Relaxed structures: P42/mnm TiO2(100) on C2/c GdNbO4(010)

4 cells of TiO2(100) on 2 of GdNbO4(010), with [011] along [101]; the film is strained by +2.4% and −2.6% in the plane and +0.4% along its normal. The learned potential PET-MAD placed the film on the substrate, for up to three pairs of terminations. DFT then relaxed up to 6 Å on each side of the interface, with the rest of the substrate held and the rest of the film rigid, and the same atoms of each slab alone.

The interface (16 Gd, 16 Nb, 128 O and 32 Ti atoms), relaxed in r2SCAN+rVV10:
192
Lattice="0.3977 5.3099 0 -10.19 0 0 0 0 53.76" pbc="T T F"
O -7.386 1.103 6.829
O -2.292 1.103 6.829
O -4.947 4.219 6.83
O 0.148 4.219 6.83
Gd -8.717 2.656 7.816
Gd -3.622 2.656 7.816
Nb -6.369 0.003 7.875
Nb -1.274 0.003 7.875
O -5.141 1.275 8.696
O -0.046 1.275 8.696
O -7.194 4.035 8.691
O -2.099 4.035 8.691
O -7.746 1.322 9.506
O -2.651 1.322 9.506
O -9.685 3.988 9.507
O -4.59 3.988 9.507
Nb -8.917 0.002 10.278
Nb -3.822 0.002 10.278
Gd -6.168 2.656 10.52
Gd -1.073 2.656 10.52
O -5.038 0.846 11.396
O 0.057 0.846 11.396
O -7.301 4.465 11.393
O -2.206 4.465 11.393
O -7.524 1.815 12.27
O -2.429 1.815 12.27
O -9.911 3.495 12.27
O -4.816 3.495 12.27
Gd -6.369 0 13.165
Gd -1.274 0 13.165
Nb -8.717 2.655 13.412
Nb -3.622 2.655 13.412
O -9.868 1.356 14.233
O -4.773 1.356 14.233
O -7.567 3.954 14.233
O -2.472 3.954 14.233
O -7.321 1.356 14.937
O -2.226 1.356 14.937
O -5.019 3.954 14.937
O 0.076 3.954 14.937
Nb -6.17 2.655 15.758
Nb -1.075 2.655 15.758
Gd -8.916 0 16.005
Gd -3.821 0 16.005
O -4.976 1.815 16.9
O 0.119 1.815 16.9
O -7.364 3.495 16.9
O -2.268 3.495 16.9
O -7.562 0.84 17.777
O -2.467 0.84 17.777
O -4.777 4.47 17.777
O 0.318 4.47 17.777
Gd -8.717 2.655 18.672
Gd -3.622 2.655 18.672
Nb -6.369 0 18.919
Nb -1.274 0 18.919
O -5.218 1.299 19.74
O -0.123 1.299 19.74
O -7.122 4.011 19.74
O -2.027 4.011 19.74
O -7.766 1.299 20.445
O -2.671 1.299 20.445
O -9.669 4.011 20.445
O -4.574 4.011 20.445
Nb -8.916 0 21.266
Nb -3.821 0 21.266
Gd -6.17 2.655 21.512
Gd -1.075 2.655 21.512
O -10.11 0.84 22.407
O -5.015 0.84 22.407
O -7.325 4.47 22.407
O -2.23 4.47 22.407
O -7.545 1.788 23.241
O -4.792 3.489 23.295
O 0.237 3.468 23.339
O -2.388 1.858 23.386
Gd -6.355 0.002 24.153
Gd -0.922 5.289 24.205
Nb -8.787 2.5 24.407
Nb -3.571 2.77 24.495
O -9.775 1.057 25.126
O -7.513 3.766 25.187
O -4.802 1.493 25.281
O -2.595 4.202 25.269
O -7.291 1.181 25.962
O -5.085 4.17 25.975
O -2.302 1.597 26.114
O 0.086 3.606 26.056
Nb -6.205 2.691 26.611
Gd -8.495 5.088 26.879
Gd -3.937 0.162 27.07
Nb -1.066 2.583 27.186
O -7.437 3.156 27.79
O -0.192 1.16 27.876
O -4.779 2.374 27.89
O -2.142 4.025 28.075
O 0.076 3.55 28.988
O -7.765 5.282 28.977
O -5.297 0.39 29.131
O -2.548 1.816 29.106
Ti -4.234 2.04 29.716
Ti -1.725 3.512 29.924
Ti -6.836 0.71 30.046
Ti -9.239 4.755 30.077
O -3.526 3.641 30.627
O -6.165 2.36 30.655
O -0.895 5.011 30.768
O -8.8 0.979 31.003
O -3.724 0.947 31.349
O -1.038 2.325 31.334
O -8.562 3.622 31.339
O -5.953 4.941 31.44
Ti -1.936 0.872 32.203
Ti -9.462 2.082 32.245
Ti -6.752 3.369 32.221
Ti -4.105 4.785 32.229
O -0.245 0.685 33.138
O -7.687 2.023 33.149
O -5.046 3.264 33.07
O -2.423 4.628 33.075
O -2.642 1.989 33.636
O -7.526 4.653 33.636
O -5.251 0.625 33.652
O 0.004 3.334 33.666
Ti -7.019 0.78 34.532
Ti -4.372 2.108 34.532
Ti -1.725 3.435 34.532
Ti -9.268 4.763 34.532
O -8.764 0.91 35.43
O -6.117 2.238 35.43
O -3.47 3.565 35.43
O -0.823 4.893 35.43
O -3.669 0.912 35.938
O -1.022 2.24 35.938
O -8.565 3.567 35.938
O -5.918 4.895 35.938
Ti -1.923 0.781 36.834
Ti -9.466 2.109 36.834
Ti -6.819 3.436 36.834
Ti -4.172 4.764 36.834
O -0.174 0.651 37.731
O -7.717 1.979 37.731
O -5.07 3.306 37.731
O -2.423 4.634 37.731
O -5.27 0.651 38.24
O -2.623 1.979 38.24
O 0.024 3.306 38.24
O -7.519 4.634 38.24
Ti -7.019 0.78 39.136
Ti -4.372 2.108 39.136
Ti -1.725 3.435 39.136
Ti -9.268 4.763 39.136
O -8.764 0.91 40.033
O -6.117 2.238 40.033
O -3.47 3.565 40.033
O -0.823 4.893 40.033
O -3.669 0.912 40.541
O -1.022 2.24 40.541
O -8.565 3.567 40.541
O -5.918 4.895 40.541
Ti -1.923 0.781 41.438
Ti -9.466 2.109 41.438
Ti -6.819 3.436 41.438
Ti -4.172 4.764 41.438
O -0.204 0.693 42.336
O -7.747 2.02 42.336
O -5.1 3.348 42.336
O -2.453 4.675 42.336
O -5.289 0.692 42.869
O -2.642 2.019 42.869
O 0.005 3.347 42.869
O -7.538 4.674 42.869
Ti -6.98 0.763 43.755
Ti -4.333 2.091 43.755
Ti -1.686 3.418 43.755
Ti -9.229 4.745 43.755
O -8.812 1.015 44.62
O -6.165 2.342 44.62
O -3.518 3.67 44.62
O -0.871 4.997 44.62
O -3.802 1.101 45.227
O -1.155 2.428 45.227
O -8.698 3.756 45.227
O -6.051 5.083 45.227
Ti -1.853 0.722 46.003
Ti -9.396 2.049 46.003
Ti -6.749 3.377 46.003
Ti -4.102 4.704 46.003
O -0.329 0.926 46.974
O -7.872 2.253 46.974
O -5.225 3.581 46.974
O -2.578 4.908 46.974

The strained slab of P42/mnm TiO2(100) alone (64 O and 32 Ti atoms), relaxed in r2SCAN+rVV10:
96
Lattice="0.3977 5.3099 0 -10.19 0 0 0 0 32" pbc="T T F"
O -5.438 0.901 7.013
O -2.791 2.228 7.013
O -0.144 3.556 7.013
O -7.687 4.883 7.013
Ti -6.968 0.699 7.979
Ti -4.32 2.026 7.979
Ti -1.673 3.354 7.979
Ti -9.217 4.681 7.98
O -8.903 1.068 8.767
O -6.256 2.395 8.767
O -3.609 3.723 8.766
O -0.962 5.051 8.767
O -3.734 0.992 9.371
O -1.087 2.32 9.371
O -8.63 3.647 9.371
O -5.983 4.974 9.371
Ti -1.903 0.745 10.229
Ti -9.446 2.072 10.229
Ti -6.799 3.4 10.228
Ti -4.152 4.727 10.229
O -0.208 0.663 11.118
O -7.75 1.991 11.118
O -5.104 3.318 11.118
O -2.457 4.645 11.118
O -5.309 0.662 11.653
O -2.663 1.99 11.653
O -0.016 3.317 11.653
O -7.559 4.645 11.653
Ti -7.036 0.759 12.547
Ti -4.389 2.086 12.547
Ti -1.742 3.414 12.547
Ti -9.285 4.741 12.547
O -8.781 0.889 13.445
O -6.134 2.217 13.445
O -3.487 3.544 13.445
O -0.84 4.872 13.445
O -3.686 0.891 13.953
O -1.039 2.219 13.953
O -8.582 3.546 13.953
O -5.935 4.874 13.953
Ti -1.94 0.76 14.85
Ti -9.483 2.087 14.85
Ti -6.836 3.415 14.85
Ti -4.189 4.742 14.85
O -0.191 0.63 15.746
O -7.734 1.958 15.746
O -5.087 3.285 15.746
O -2.44 4.612 15.746
O -5.287 0.63 16.256
O -2.64 1.957 16.256
O 0.007 3.285 16.256
O -7.536 4.612 16.256
Ti -7.036 0.759 17.151
Ti -4.389 2.086 17.151
Ti -1.742 3.414 17.151
Ti -9.285 4.741 17.151
O -8.781 0.889 18.049
O -6.134 2.217 18.049
O -3.487 3.544 18.049
O -0.84 4.872 18.049
O -3.686 0.891 18.557
O -1.039 2.219 18.557
O -8.582 3.546 18.557
O -5.935 4.874 18.557
Ti -1.94 0.76 19.453
Ti -9.483 2.087 19.453
Ti -6.836 3.415 19.453
Ti -4.189 4.742 19.453
O -0.221 0.672 20.351
O -7.764 1.999 20.351
O -5.117 3.326 20.351
O -2.47 4.654 20.351
O -5.306 0.67 20.884
O -2.659 1.998 20.884
O -0.012 3.325 20.884
O -7.555 4.653 20.884
Ti -6.997 0.742 21.77
Ti -4.35 2.069 21.77
Ti -1.703 3.397 21.77
Ti -9.246 4.724 21.77
O -8.829 0.994 22.635
O -6.183 2.321 22.635
O -3.535 3.648 22.635
O -0.889 4.976 22.635
O -3.819 1.079 23.243
O -1.172 2.407 23.243
O -8.716 3.734 23.243
O -6.068 5.062 23.243
Ti -1.87 0.701 24.018
Ti -9.413 2.028 24.018
Ti -6.766 3.355 24.018
Ti -4.119 4.683 24.018
O -0.346 0.904 24.989
O -7.889 2.232 24.989
O -5.242 3.559 24.989
O -2.595 4.887 24.989
